Relaxed structures from a DFT study of Cu on C's site in SiC (P63mc)

They can include metastable forms and reference structures, such as a clean host or a free molecule. Learned potentials proposed many of the starting structures, and made any amorphous part.

A periodic cell (C47CuSi48, charge +2, net moment 1 μB), relaxed in HSE06:
96
Lattice="0 0 10.0772 9.2335 5.3309 0 0 10.6619 0" pbc="T T T"
Si 4.618 2.668 0.006
Si 0.007 5.341 0.006
Si 3.083 5.344 0
Si 6.149 5.321 0.007
Si 4.627 8 0.006
Si 6.166 10.662 0
Si 7.68 13.329 0.009
Cu 9.051 5.229 1.698
C 1.567 2.695 1.877
C 4.611 2.664 1.896
C 3.058 5.347 1.886
C 6.102 5.329 1.902
C 1.523 7.996 1.886
C 4.617 7.992 1.896
C 7.685 7.986 1.884
C 6.152 10.636 1.886
C 3.109 10.674 1.878
C 9.229 10.665 1.896
C 7.661 13.276 1.904
Si 3.085 1.784 2.532
Si 4.564 4.436 2.536
Si 1.538 4.478 2.527
Si 3.089 7.102 2.533
Si 6.143 7.099 2.543
Si 4.643 9.757 2.527
Si 7.693 9.787 2.532
Si 6.12 12.395 2.536
Si 9.218 12.433 2.544
Si 0.03 1.975 2.58
Si 1.72 9.7 2.587
Si 7.401 14.93 2.715
C 0 1.781 4.424
C 3.076 1.778 4.417
C 4.598 4.441 4.425
C 1.533 4.45 4.412
C 3.074 7.109 4.419
C 6.152 7.1 4.43
C 1.541 9.773 4.429
C 4.618 9.766 4.413
C 7.692 9.772 4.418
C 6.143 12.426 4.425
C 9.223 12.441 4.431
C 7.638 4.411 4.525
Si 1.555 2.684 5.038
Si 9.217 5.323 5.029
Si 1.536 7.98 5.05
Si 4.612 7.996 5.05
Si 7.678 8.004 5.047
Si 3.1 10.669 5.039
Si 4.614 2.665 5.052
Si 3.068 5.335 5.051
Si 6.11 5.336 5.087
Si 6.153 10.653 5.051
Si 9.23 10.66 5.05
Si 7.675 13.287 5.089
C 0.009 0.007 6.936
C 1.547 2.69 6.91
C 4.62 2.669 6.936
C 0.002 5.333 6.935
C 3.079 5.34 6.935
C 1.545 7.997 6.931
C 4.618 8 6.934
C 7.697 8.005 6.929
C 3.102 10.659 6.91
C 6.162 10.661 6.935
C 6.139 5.335 6.957
C 7.689 13.314 6.959
Si 1.596 0.923 7.481
Si 7.672 6.238 7.519
Si 0.002 8.86 7.522
Si 0.007 3.562 7.556
Si 3.089 3.568 7.561
Si 6.153 3.554 7.574
Si 1.541 6.218 7.565
Si 4.608 6.232 7.577
Si 3.087 8.889 7.557
Si 6.154 8.89 7.564
Si 7.699 11.539 7.578
Si 4.633 11.556 7.561
C 1.632 0.945 9.367
C 7.692 6.235 9.446
C 0.01 3.562 9.454
C 3.093 3.573 9.455
C 6.16 3.558 9.466
C 1.544 6.23 9.459
C 4.626 6.229 9.468
C 0.009 8.882 9.452
C 3.088 8.893 9.454
C 6.165 8.887 9.457
C 4.638 11.557 9.455
C 7.705 11.556 9.469
Si 0.083 0.055 9.606
Si 1.557 2.698 10.059
Si 1.56 8 10.07
Si 7.705 8.018 10.069
Si 3.111 10.665 10.059

A periodic cell (C47CuSi48, charge +1, net moment 2 μB), relaxed in HSE06:
96
Lattice="0 0 10.0772 9.2335 5.3309 0 0 10.6619 0" pbc="T T T"
Si 1.552 2.674 0.001
Si 0.007 5.33 0.011
Si 3.086 5.335 0.007
Si 6.16 5.318 0.006
Si 4.625 7.992 0.011
Si 7.712 7.992 0.004
Si 6.161 10.65 0.007
Si 4.622 13.323 0.012
Si 7.692 13.314 0.002
Cu 9.059 5.406 1.801
C 1.59 2.733 1.898
C 0.002 5.335 1.902
C 6.114 5.329 1.9
C 3.075 5.362 1.892
C 1.523 8.006 1.887
C 4.625 7.994 1.901
C 7.702 7.99 1.902
C 6.145 10.631 1.892
C 3.099 10.677 1.887
C 7.655 13.248 1.896
C 4.618 13.326 1.902
Si 3.086 1.791 2.539
Si 4.58 4.442 2.537
Si 1.556 4.494 2.534
Si 3.09 7.116 2.53
Si 6.16 7.099 2.548
Si 4.631 9.759 2.53
Si 7.693 9.789 2.537
Si 6.123 12.389 2.534
Si 9.221 12.436 2.539
Si 1.661 9.736 2.575
Si 0.072 2.028 2.667
Si 7.455 14.924 2.656
C 3.075 1.781 4.429
C 4.605 4.443 4.427
C 1.542 4.459 4.425
C 3.081 7.113 4.418
C 6.161 7.105 4.437
C 1.543 9.776 4.432
C 4.617 9.77 4.419
C 7.692 9.78 4.426
C 6.143 12.427 4.424
C 9.229 12.442 4.428
C 0.008 1.828 4.499
C 7.649 15.074 4.493
Si 9.22 5.338 5.024
Si 1.542 7.987 5.044
Si 3.092 10.668 5.048
Si 1.563 2.697 5.078
Si 4.616 2.666 5.055
Si 0 5.334 5.054
Si 3.078 5.341 5.055
Si 6.128 5.332 5.076
Si 4.618 7.998 5.053
Si 7.682 8.019 5.076
Si 6.151 10.657 5.055
Si 7.678 13.294 5.074
C 1.555 2.686 6.942
C 0.004 5.328 6.94
C 3.084 5.335 6.941
C 6.145 5.328 6.948
C 1.553 7.986 6.918
C 4.62 7.997 6.939
C 7.693 8.006 6.948
C 0.004 10.657 6.922
C 3.094 10.658 6.922
C 6.158 10.655 6.941
C 4.621 13.327 6.941
C 7.684 13.304 6.939
Si 7.682 6.226 7.532
Si 0.003 8.847 7.508
Si 1.571 11.566 7.512
Si 0.007 3.555 7.572
Si 3.093 3.563 7.578
Si 1.544 6.215 7.568
Si 4.616 6.225 7.577
Si 3.083 8.884 7.56
Si 6.154 8.883 7.579
Si 7.697 11.534 7.576
Si 4.627 11.55 7.568
Si 6.158 14.21 7.572
C 7.689 6.221 9.431
C 0.007 8.821 9.386
C 1.597 11.574 9.393
C 0.011 3.551 9.467
C 3.093 3.559 9.469
C 1.548 6.214 9.463
C 4.627 6.219 9.468
C 3.085 8.883 9.459
C 6.166 8.875 9.47
C 4.632 11.548 9.462
C 7.699 11.537 9.467
C 6.164 14.21 9.466
Si 0.052 10.627 9.743
Si 1.547 7.99 10.068
Si 3.095 10.66 10.068

A periodic cell (C47CuSi48, net moment 3 μB), relaxed in HSE06:
96
Lattice="0 0 10.0772 9.2335 5.3309 0 0 10.6619 0" pbc="T T T"
Si 1.542 2.667 0.006
Si 0.003 5.331 0.013
Si 3.08 5.33 0.009
Si 6.155 5.328 0.005
Si 1.544 7.992 0.005
Si 4.621 7.994 0.013
Si 7.697 7.998 0.004
Si 3.084 10.659 0.006
Si 6.158 10.659 0.01
Si 4.617 13.324 0.014
Si 7.695 13.323 0.005
C 1.571 2.717 1.897
C 0.002 5.337 1.901
C 3.079 5.329 1.892
C 6.094 5.331 1.895
C 1.573 7.936 1.895
C 4.626 7.99 1.901
C 7.661 8.051 1.895
Cu 0.005 10.661 1.883
C 3.142 10.659 1.897
C 6.157 10.658 1.893
C 4.611 13.321 1.902
C 7.667 13.271 1.896
Si 4.583 4.432 2.528
Si 1.551 4.475 2.528
Si 0.001 7.109 2.535
Si 3.105 7.078 2.528
Si 6.16 7.103 2.534
Si 4.654 9.763 2.527
Si 7.685 9.807 2.528
Si 3.074 12.434 2.535
Si 6.133 12.41 2.528
Si 9.231 7.33 2.604
Si 1.733 9.656 2.604
Si 7.504 14.992 2.603
C 4.607 4.435 4.422
C 1.542 4.454 4.422
C 0.002 7.112 4.429
C 3.091 7.098 4.422
C 6.163 7.103 4.428
C 4.631 9.766 4.421
C 7.695 9.784 4.422
C 3.074 12.433 4.43
C 6.147 12.429 4.422
C 0.002 1.82 4.47
C 1.58 9.748 4.47
C 7.657 15.079 4.468
Si 0.003 5.334 5.05
Si 0.003 10.66 5.003
Si 1.55 2.685 5.061
Si 3.081 5.329 5.054
Si 6.136 5.326 5.061
Si 1.556 7.976 5.061
Si 4.624 7.992 5.05
Si 7.688 8.016 5.062
Si 3.103 10.657 5.061
Si 6.158 10.66 5.054
Si 4.616 13.323 5.05
Si 7.683 13.307 5.061
C 1.549 2.679 6.935
C 0.003 5.329 6.938
C 3.081 5.329 6.94
C 6.141 5.327 6.935
C 1.552 7.98 6.935
C 4.619 7.995 6.938
C 7.69 8.01 6.935
C 0.003 10.66 6.912
C 3.097 10.658 6.935
C 6.158 10.66 6.94
C 4.62 13.325 6.938
C 7.688 13.311 6.935
Si 7.679 6.229 7.523
Si 0.004 8.86 7.524
Si 1.562 11.56 7.525
Si 0.004 3.554 7.568
Si 3.087 3.556 7.575
Si 1.543 6.211 7.574
Si 4.615 6.221 7.574
Si 3.083 8.882 7.568
Si 6.153 8.886 7.574
Si 7.698 11.541 7.574
Si 4.626 11.552 7.575
Si 6.158 14.213 7.568
C 7.665 6.238 9.403
C 0.004 8.844 9.404
C 1.577 11.569 9.405
C 0.004 3.554 9.464
C 3.085 3.555 9.465
C 1.543 6.214 9.464
C 4.617 6.22 9.464
C 3.082 8.883 9.464
C 6.156 8.885 9.464
C 7.697 11.544 9.465
C 4.624 11.55 9.465
C 6.159 14.213 9.464
Si 0.003 10.66 9.832

A periodic cell (C47CuSi48, charge -1), relaxed in HSE06:
96
Lattice="0 0 10.0772 9.2335 5.3309 0 0 10.6619 0" pbc="T T T"
Si 1.557 2.655 0.015
Si 0.012 5.323 0.017
Si 3.094 5.332 0.016
Si 6.186 5.317 0.027
Si 4.629 7.988 0.017
Si 7.728 7.97 0.024
Si 6.165 10.644 0.016
Si 4.631 13.321 0.018
Si 7.71 13.316 0.015
Cu 8.996 5.466 1.813
C 4.615 2.666 1.903
C 1.606 2.767 1.906
C 6.089 5.325 1.909
C 3.072 5.373 1.897
C 1.522 8.011 1.883
C 4.623 7.995 1.902
C 7.702 8.006 1.912
C 6.131 10.63 1.897
C 3.096 10.677 1.88
C 9.231 10.666 1.903
C 7.636 13.216 1.903
Si 3.076 1.794 2.526
Si 4.582 4.45 2.533
Si 1.556 4.497 2.528
Si 3.079 7.129 2.519
Si 6.172 7.091 2.545
Si 1.543 9.813 2.474
Si 4.612 9.761 2.519
Si 7.687 9.78 2.533
Si 6.122 12.389 2.527
Si 9.213 12.443 2.525
Si 7.512 14.935 2.646
Si 0.103 1.982 2.688
C 3.067 1.787 4.425
C 4.594 4.446 4.429
C 1.539 4.471 4.425
C 3.079 7.119 4.413
C 6.165 7.103 4.442
C 1.525 9.785 4.386
C 4.611 9.768 4.413
C 7.683 9.788 4.429
C 6.131 12.424 4.422
C 9.22 12.446 4.423
C 0.008 1.862 4.542
C 7.625 15.06 4.52
Si 4.609 2.668 5.05
Si 9.203 5.347 4.992
Si 1.536 8.007 5.017
Si 4.62 7.997 5.046
Si 3.069 10.663 5.022
Si 9.229 10.671 5.05
Si 1.553 2.71 5.086
Si 3.073 5.348 5.052
Si 6.128 5.32 5.081
Si 7.688 8.026 5.086
Si 6.142 10.659 5.051
Si 7.662 13.301 5.074
C 1.563 2.693 6.947
C 0.003 5.327 6.94
C 3.088 5.336 6.941
C 1.558 7.986 6.897
C 4.624 7.993 6.938
C 0.01 10.653 6.908
C 3.095 10.653 6.902
C 6.157 10.65 6.941
C 4.622 13.327 6.94
C 7.682 13.293 6.938
C 6.148 5.331 6.959
C 7.691 8.003 6.961
Si 0.006 8.846 7.5
Si 1.572 11.563 7.509
Si 0.01 3.552 7.577
Si 3.096 3.562 7.586
Si 1.546 6.218 7.563
Si 4.623 6.223 7.586
Si 7.703 6.214 7.556
Si 3.083 8.883 7.552
Si 6.158 8.878 7.588
Si 4.624 11.548 7.563
Si 7.697 11.533 7.583
Si 6.165 14.21 7.576
C 0.022 8.789 9.348
C 1.621 11.571 9.361
C 0.019 3.546 9.472
C 3.1 3.557 9.475
C 1.556 6.204 9.457
C 4.636 6.215 9.473
C 7.725 6.201 9.451
C 3.091 8.88 9.453
C 6.174 8.866 9.477
C 4.643 11.545 9.456
C 7.703 11.53 9.471
C 6.173 14.207 9.471
Si 0.123 10.569 9.861
Si 1.545 7.982 10.068
Si 3.098 10.666 10.067

A periodic cell (C47CuSi48, charge -2, net moment 1 μB), relaxed in HSE06:
96
Lattice="0 0 10.0772 9.2335 5.3309 0 0 10.6619 0" pbc="T T T"
Si 4.619 2.669 0.01
Si 3.076 5.338 0.008
Si 6.169 5.339 0.006
Si 1.525 8.017 0.006
Si 4.617 7.998 0.008
Si 7.698 7.984 -0.001
Si 3.065 10.672 0.004
Si 6.155 10.661 0.009
Si 9.232 10.664 0.009
Si 7.707 13.338 0.007
C 1.594 2.748 1.883
C 0.001 5.34 1.894
C 3.07 5.345 1.887
C 6.064 5.327 1.89
C 1.563 7.971 1.896
C 4.627 7.989 1.894
C 7.684 8.033 1.888
C 6.152 10.641 1.887
C 3.152 10.66 1.893
C 7.64 13.226 1.888
C 4.61 13.322 1.894
Cu 9.187 15.963 1.885
Si 4.578 4.44 2.515
Si 1.549 4.48 2.512
Si 3.092 7.099 2.514
Si 6.173 7.09 2.518
Si 4.644 9.76 2.513
Si 7.692 9.789 2.512
Si 3.071 12.434 2.517
Si 6.13 12.397 2.515
Si 9.226 12.457 2.52
Si 0.062 1.919 2.563
Si 1.67 9.743 2.615
Si 7.519 14.976 2.578
C 4.595 4.433 4.411
C 1.54 4.46 4.41
C 3.092 7.097 4.412
C 6.165 7.098 4.418
C 4.634 9.762 4.412
C 7.695 9.788 4.409
C 3.07 12.431 4.419
C 6.139 12.421 4.412
C 9.232 12.45 4.422
C 0.006 1.833 4.458
C 1.601 9.739 4.493
C 7.628 15.062 4.479
Si 9.229 15.984 4.94
Si 1.54 2.686 5.048
Si 0.001 5.34 5.036
Si 3.076 5.331 5.043
Si 6.131 5.311 5.05
Si 4.626 7.989 5.037
Si 7.701 8.016 5.04
Si 6.157 10.657 5.042
Si 4.611 13.322 5.037
Si 1.562 7.983 5.056
Si 3.104 10.649 5.059
Si 7.668 13.313 5.055
C 1.549 2.686 6.921
C 4.618 2.666 6.93
C 0.001 5.332 6.929
C 3.076 5.333 6.933
C 6.129 5.33 6.921
C 9.23 5.333 6.878
C 1.551 7.978 6.927
C 4.618 7.996 6.929
C 7.687 8.019 6.913
C 3.103 10.662 6.928
C 6.156 10.661 6.933
C 7.683 13.307 6.928
Si 1.553 0.897 7.512
Si 7.676 6.231 7.501
Si 0 8.873 7.515
Si 0.002 3.553 7.556
Si 3.083 3.557 7.569
Si 6.159 3.557 7.56
Si 1.537 6.218 7.573
Si 4.614 6.223 7.57
Si 3.078 8.887 7.56
Si 6.155 8.885 7.567
Si 7.697 11.546 7.572
Si 4.622 11.554 7.573
C 1.579 0.916 9.366
C 7.643 6.256 9.35
C 0.001 8.854 9.373
C 0.004 3.556 9.453
C 3.086 3.564 9.456
C 6.159 3.558 9.457
C 1.538 6.223 9.462
C 4.611 6.224 9.457
C 3.079 8.89 9.457
C 6.154 8.89 9.456
C 7.694 11.546 9.457
C 4.623 11.556 9.461
Si 9.213 5.359 9.901
Si 1.544 2.657 10.076

A periodic cell (C47CuSi48, charge -3), relaxed in HSE06:
96
Lattice="0 0 10.0772 9.2335 5.3309 0 0 10.6619 0" pbc="T T T"
Si 1.536 2.647 0.012
Si 4.616 2.665 0.013
Si 3.077 5.33 0.013
Si 6.173 5.339 0.009
Si 1.526 8.005 0.009
Si 4.615 7.997 0.011
Si 7.696 7.981 0.01
Si 3.062 10.668 0.011
Si 6.154 10.663 0.013
Si 9.232 10.661 0.012
Si 7.71 13.339 0.009
Cu 0.003 0.002 1.941
C 1.576 2.748 1.889
C 4.601 2.657 1.895
C -0.001 5.345 1.895
C 3.078 5.326 1.888
C 6.056 5.33 1.889
C 1.598 7.906 1.888
C 4.628 7.989 1.895
C 7.644 8.093 1.889
C 3.171 10.652 1.889
C 6.153 10.666 1.888
C 7.644 13.248 1.888
Si 3.049 1.76 2.513
Si 4.579 4.432 2.512
Si 1.548 4.473 2.511
Si -0.001 7.134 2.513
Si 3.106 7.076 2.511
Si 6.176 7.097 2.514
Si 4.65 9.765 2.511
Si 7.681 9.815 2.512
Si 6.13 12.414 2.511
Si 7.55 4.363 2.554
Si 9.221 7.274 2.559
Si 1.678 9.682 2.557
C 3.064 1.769 4.419
C 4.596 4.433 4.411
C 1.541 4.466 4.411
C -0.001 7.122 4.418
C 3.097 7.093 4.412
C 6.167 7.102 4.419
C 4.639 9.764 4.411
C 7.691 9.798 4.412
C 6.137 12.426 4.41
C 7.625 4.404 4.467
C 9.231 7.189 4.473
C 1.608 9.731 4.471
Si 0.001 0.001 4.891
Si 1.531 2.692 5.049
Si 4.607 2.66 5.033
Si 0.001 5.344 5.034
Si 3.079 5.33 5.043
Si 6.137 5.312 5.048
Si 1.566 7.988 5.049
Si 4.628 7.99 5.034
Si 7.702 8.025 5.05
Si 3.096 10.641 5.048
Si 6.156 10.663 5.042
Si 7.668 13.322 5.047
C 0 0 6.864
C 1.549 2.685 6.924
C 4.616 2.665 6.928
C -0.001 5.332 6.928
C 3.078 5.33 6.934
C 6.133 5.332 6.923
C 1.55 7.974 6.923
C 4.617 7.996 6.929
C 7.682 8.018 6.924
C 3.1 10.66 6.924
C 6.154 10.663 6.934
C 7.683 13.307 6.923
Si 1.547 0.892 7.517
Si 7.688 6.226 7.514
Si 0.002 8.876 7.513
Si 0.001 3.551 7.558
Si 3.081 3.553 7.573
Si 6.159 3.556 7.558
Si 1.537 6.216 7.572
Si 4.615 6.223 7.572
Si 3.074 8.886 7.558
Si 6.152 8.885 7.572
Si 7.697 11.548 7.571
Si 4.618 11.554 7.573
C 1.575 0.908 9.372
C 7.66 6.243 9.368
C 0.003 8.842 9.367
C 0.001 3.553 9.456
C 3.083 3.558 9.459
C 6.158 3.556 9.456
C 1.54 6.212 9.457
C 4.611 6.222 9.457
C 3.077 8.886 9.455
C 6.151 8.89 9.457
C 7.694 11.545 9.457
C 4.623 11.553 9.458
Si 9.231 15.99 9.97

A periodic cell (C47CuSi48, charge -1, net moment 2 μB), relaxed in HSE06:
96
Lattice="0 0 10.0772 9.2335 5.3309 0 0 10.6619 0" pbc="T T T"
Si 1.535 2.658 0.007
Si 4.614 2.664 0.008
Si 3.071 5.331 0.004
Si 1.533 8.001 0.002
Si 4.615 7.993 0.006
Si 7.696 7.987 0.003
Si 3.069 10.662 0.006
Si 6.151 10.656 0.004
Si 9.23 10.662 0.006
C 1.592 2.748 1.89
C 4.612 2.663 1.893
C 0.002 5.343 1.893
C 3.068 5.346 1.885
C 6.052 5.335 1.876
Cu 9.218 5.33 1.914
C 1.568 7.971 1.892
C 4.629 7.993 1.893
C 7.685 8.036 1.892
C 6.16 10.646 1.885
C 3.171 10.667 1.889
C 7.645 13.233 1.876
Si 3.076 1.777 2.522
Si 4.57 4.44 2.515
Si 1.55 4.485 2.517
Si 3.098 7.098 2.515
Si 6.169 7.099 2.518
Si 4.657 9.762 2.517
Si 7.694 9.796 2.516
Si 6.129 12.399 2.514
Si 9.231 12.455 2.518
Si 7.492 14.985 2.507
Si 0.057 1.969 2.609
Si 1.726 9.729 2.604
C 3.072 1.775 4.422
C 4.604 4.438 4.409
C 7.662 4.423 4.418
C 1.544 4.46 4.415
C 0.004 7.119 4.416
C 3.093 7.102 4.412
C 6.167 7.106 4.416
C 4.633 9.77 4.415
C 7.696 9.79 4.412
C 6.144 12.431 4.409
C 0.008 1.841 4.484
C 1.595 9.751 4.48
Si 0.007 0.006 4.971
Si 4.614 2.665 5.037
Si 0.003 5.34 5.038
Si 3.081 5.334 5.043
Si 6.145 5.322 5.032
Si 4.627 7.995 5.037
Si 6.159 10.664 5.043
Si 7.681 13.322 5.033
Si 1.549 2.691 5.064
Si 1.561 7.984 5.051
Si 7.694 8.023 5.052
Si 3.104 10.659 5.062
C 1.548 2.679 6.939
C 4.617 2.666 6.928
C 0.001 5.331 6.928
C 3.076 5.33 6.931
C 6.138 5.327 6.912
C 9.228 5.327 6.894
C 1.551 7.979 6.924
C 4.617 7.997 6.928
C 7.685 8.014 6.925
C 3.093 10.664 6.938
C 6.153 10.661 6.931
C 7.683 13.313 6.912
Si 1.544 0.892 7.535
Si 7.675 6.229 7.511
Si 9.232 14.193 7.51
Si 0 3.554 7.562
Si 3.084 3.556 7.572
Si 6.157 3.554 7.553
Si 1.538 6.215 7.568
Si 4.612 6.221 7.56
Si 3.079 8.884 7.561
Si 6.152 8.886 7.569
Si 7.694 11.545 7.56
Si 4.621 11.555 7.571
C 1.542 0.89 9.418
C 4.603 6.22 9.447
C 7.645 6.24 9.378
C 7.688 11.537 9.448
C 9.227 14.159 9.376
C -0.001 3.553 9.457
C 3.079 3.554 9.459
C 6.155 3.553 9.451
C 1.536 6.217 9.458
C 3.077 8.885 9.456
C 6.152 8.883 9.458
C 4.617 11.552 9.459
Si 9.176 15.956 9.893
Si 6.145 5.334 10.071
Si 7.692 13.315 10.071

A periodic cell (C47CuSi48, charge +1), relaxed in HSE06:
96
Lattice="0 0 10.0772 9.2335 5.3309 0 0 10.6619 0" pbc="T T T"
Si 1.526 2.662 0.029
Si 3.066 5.328 0.008
Si 1.533 7.993 -0.001
Si 4.613 7.986 0.011
Si 7.701 7.981 0.005
Si 3.067 10.647 0.021
Si 6.145 10.641 0.008
Si 9.226 10.657 0.012
Si 4.611 13.318 0.013
Cu 0.003 0.128 1.799
C 1.614 2.758 1.916
C 0.012 5.341 1.903
C 6.09 5.339 1.869
C 3.078 5.375 1.893
C 1.528 8.046 1.903
C 4.635 7.999 1.902
C 7.739 7.962 1.909
C 6.168 10.629 1.893
C 3.146 10.682 1.91
C 7.661 13.236 1.866
C 4.627 13.33 1.901
Si 4.583 4.446 2.527
Si 1.568 4.508 2.543
Si 0 7.115 2.531
Si 3.097 7.128 2.533
Si 6.172 7.101 2.537
Si 4.659 9.763 2.541
Si 7.714 9.781 2.536
Si 6.134 12.395 2.526
Si 7.507 14.966 2.457
Si 3.102 1.797 2.554
Si 0.128 2.042 2.732
Si 1.739 9.765 2.67
C 3.082 1.783 4.447
C 4.616 4.444 4.414
C 1.552 4.461 4.437
C 0.011 7.115 4.42
C 3.093 7.113 4.421
C 6.171 7.115 4.425
C 4.629 9.776 4.433
C 7.701 9.788 4.425
C 6.154 12.436 4.413
C 7.706 15.109 4.355
C 0.021 1.85 4.548
C 1.583 9.768 4.502
Si 0.012 0.016 5.018
Si 6.156 5.333 5.019
Si 7.696 13.322 5.018
Si 1.576 2.702 5.112
Si 4.626 2.671 5.053
Si 0.009 5.339 5.055
Si 3.09 5.34 5.057
Si 1.559 7.977 5.062
Si 4.627 8 5.054
Si 7.684 8.033 5.082
Si 3.111 10.675 5.091
Si 6.161 10.667 5.055
C 0 5.327 6.94
C 3.076 5.324 6.941
C 6.142 5.32 6.9
C 1.553 7.976 6.929
C 4.616 7.995 6.939
C 7.683 8.015 6.946
C 6.147 10.657 6.94
C 4.615 13.324 6.94
C 7.678 13.313 6.896
C 9.218 15.981 6.92
C 1.549 2.669 6.983
C 3.079 10.663 6.969
Si 7.657 6.231 7.503
Si 6.154 14.21 7.548
Si 9.227 14.166 7.49
Si 3.088 3.554 7.59
Si 1.539 6.209 7.576
Si 4.61 6.216 7.557
Si 3.079 8.877 7.574
Si 6.147 8.885 7.582
Si 9.232 8.887 7.582
Si 1.531 11.544 7.565
Si 7.688 11.538 7.556
Si 4.619 11.552 7.583
C 4.594 6.214 9.448
C 7.618 6.231 9.378
C 7.678 11.518 9.448
C 9.211 14.106 9.358
C 6.149 14.205 9.448
C 3.072 3.542 9.48
C 1.531 6.213 9.47
C 3.072 8.878 9.47
C 6.153 8.868 9.475
C 9.231 8.877 9.475
C 1.488 11.516 9.504
C 4.604 11.542 9.475
Si 9.097 15.875 9.759
Si 6.118 5.322 10.057
Si 7.67 13.282 10.054

A periodic cell (C47CuSi48, net moment 1 μB), relaxed in HSE06:
96
Lattice="0 0 10.0772 9.2335 5.3309 0 0 10.6619 0" pbc="T T T"
Si 1.551 2.663 0.012
Si 0.006 5.325 0.013
Si 3.084 5.333 0.011
Si 6.158 5.319 0.006
Si 4.626 7.985 0.012
Si 7.719 7.976 0.009
Si 6.159 10.641 0.01
Si 3.085 10.657 0
Si 4.625 13.32 0.015
Si 7.695 13.301 0
C 1.632 2.778 1.899
C 0.007 5.333 1.902
C 6.089 5.323 1.892
C 3.077 5.38 1.893
Cu 9.044 5.463 1.862
C 1.522 8.034 1.894
C 4.632 7.992 1.9
C 7.73 7.969 1.905
C 6.144 10.613 1.894
C 3.111 10.676 1.892
C 7.639 13.196 1.885
C 4.626 13.324 1.902
Si 3.095 1.793 2.534
Si 4.582 4.446 2.53
Si 1.568 4.507 2.533
Si 3.088 7.131 2.526
Si 6.175 7.086 2.542
Si 4.629 9.754 2.527
Si 7.703 9.769 2.532
Si 6.126 12.372 2.528
Si 9.222 12.439 2.529
Si 1.619 9.802 2.576
Si 7.486 14.902 2.567
Si 0.153 2.021 2.682
C 3.077 1.781 4.431
C 4.604 4.44 4.421
C 1.547 4.463 4.427
C 0 7.112 4.423
C 3.086 7.114 4.417
C 6.17 7.103 4.433
C 1.554 9.775 4.443
C 4.62 9.768 4.42
C 7.695 9.783 4.424
C 6.144 12.423 4.42
C 0.021 1.847 4.524
C 7.658 15.072 4.453
Si 9.224 5.341 5.009
Si 1.548 7.991 5.041
Si 4.625 7.996 5.049
Si 1.567 2.701 5.093
Si 0.004 5.336 5.051
Si 3.082 5.341 5.053
Si 6.141 5.32 5.053
Si 7.693 8.023 5.075
Si 3.092 10.666 5.054
Si 6.153 10.657 5.052
Si 4.619 13.326 5.051
Si 7.68 13.305 5.056
C 0.005 5.326 6.939
C 3.084 5.331 6.94
C 6.146 5.323 6.932
C 1.555 7.983 6.917
C 4.623 7.992 6.937
C 7.693 8.007 6.946
C -0.001 10.654 6.915
C 3.093 10.657 6.931
C 6.157 10.651 6.94
C 4.623 13.324 6.939
C 7.686 13.301 6.927
C 1.56 2.681 6.958
Si 7.682 6.222 7.528
Si 0.003 8.847 7.507
Si 1.559 11.555 7.533
Si 0.008 3.552 7.575
Si 3.097 3.558 7.584
Si 1.545 6.215 7.57
Si 4.62 6.218 7.572
Si 3.085 8.88 7.562
Si 6.157 8.879 7.581
Si 4.626 11.548 7.572
Si 7.697 11.533 7.572
Si 6.162 14.208 7.566
C 7.675 6.219 9.412
C 0.005 8.805 9.373
C 1.567 11.55 9.416
C 0.013 3.547 9.47
C 3.094 3.553 9.472
C 1.546 6.213 9.465
C 4.621 6.214 9.46
C 3.087 8.879 9.46
C 6.168 8.867 9.473
C 4.628 11.543 9.465
C 7.695 11.525 9.46
C 6.165 14.205 9.462
Si 0.001 10.592 9.829
Si 1.542 7.993 10.074

A periodic cell (C47CuSi48, charge +3), relaxed in DD-RSH-CAM:
96
Lattice="0 0 10.0772 9.2335 5.3309 0 0 10.6619 0" pbc="T T T"
Si 1.528 2.686 0.005
Si 4.607 2.662 0.013
Si 3.076 5.334 0.01
Si 6.143 5.315 0.003
Si 1.557 7.998 0.003
Si 4.623 7.993 0.013
Si 7.702 8.015 0.002
Si 3.087 10.646 0.005
Si 6.155 10.661 0.01
Si 9.232 10.672 0.013
Si 7.672 13.328 0.004
Cu 0.013 10.656 1.355
C 1.542 2.663 1.903
C 4.613 2.665 1.902
C 3.071 5.337 1.895
C 6.154 5.34 1.899
C 1.528 7.993 1.901
C 4.616 7.997 1.901
C 7.684 7.99 1.899
C 3.076 10.669 1.903
C 6.154 10.656 1.895
C 9.232 10.664 1.902
C 7.699 13.325 1.901
Si 3.084 1.783 2.549
Si 4.595 4.433 2.538
Si 1.539 4.469 2.537
Si 3.096 7.094 2.539
Si 6.142 7.114 2.546
Si 4.64 9.764 2.538
Si 7.691 9.796 2.538
Si 6.134 12.427 2.539
Si 9.23 12.427 2.546
Si 7.542 4.357 2.632
Si 9.229 7.284 2.633
Si 1.697 9.68 2.639
C 3.076 1.778 4.433
C 1.537 4.447 4.423
C 4.611 4.441 4.424
C 3.079 7.107 4.424
C 6.152 7.11 4.431
C 4.618 9.772 4.424
C 7.693 9.778 4.424
C 6.149 12.438 4.424
C 9.231 12.438 4.432
C 7.687 4.44 4.471
C 9.231 7.113 4.473
C 1.542 9.771 4.476
Si 1.561 2.688 5.057
Si 4.618 2.668 5.057
Si 3.076 5.332 5.053
Si 6.123 5.342 5.056
Si 9.232 5.332 5.07
Si 1.544 7.965 5.058
Si 4.612 8 5.056
Si 7.669 8.019 5.057
Si 3.108 10.673 5.059
Si 6.154 10.663 5.053
Si 9.232 10.659 5.056
Si 7.687 13.296 5.057
C 1.546 2.694 6.932
C 4.615 2.667 6.942
C 3.076 5.332 6.939
C 6.126 5.326 6.93
C 1.556 7.977 6.933
C 4.615 7.998 6.941
C 7.685 8.024 6.931
C 3.105 10.657 6.933
C 6.154 10.663 6.94
C 9.232 10.663 6.942
C 7.674 13.308 6.931
C 9.232 5.333 7.054
Si 1.644 0.951 7.508
Si 7.588 6.281 7.506
Si 9.232 14.097 7.508
Si 6.145 3.55 7.571
Si -0.001 3.566 7.571
Si 3.092 3.569 7.579
Si 1.542 6.201 7.578
Si 4.596 6.227 7.578
Si 3.087 8.881 7.572
Si 6.14 8.899 7.577
Si 7.69 11.532 7.578
Si 4.636 11.558 7.579
Si 9.231 5.335 9.155
C 1.565 0.906 9.438
C 7.667 6.236 9.432
C 9.232 14.19 9.437
C -0.001 3.561 9.464
C 3.073 3.556 9.473
C 6.15 3.553 9.464
C 1.539 6.227 9.471
C 4.62 6.219 9.471
C 3.082 8.884 9.465
C 6.16 8.885 9.47
C 4.613 11.549 9.473
C 7.693 11.557 9.472
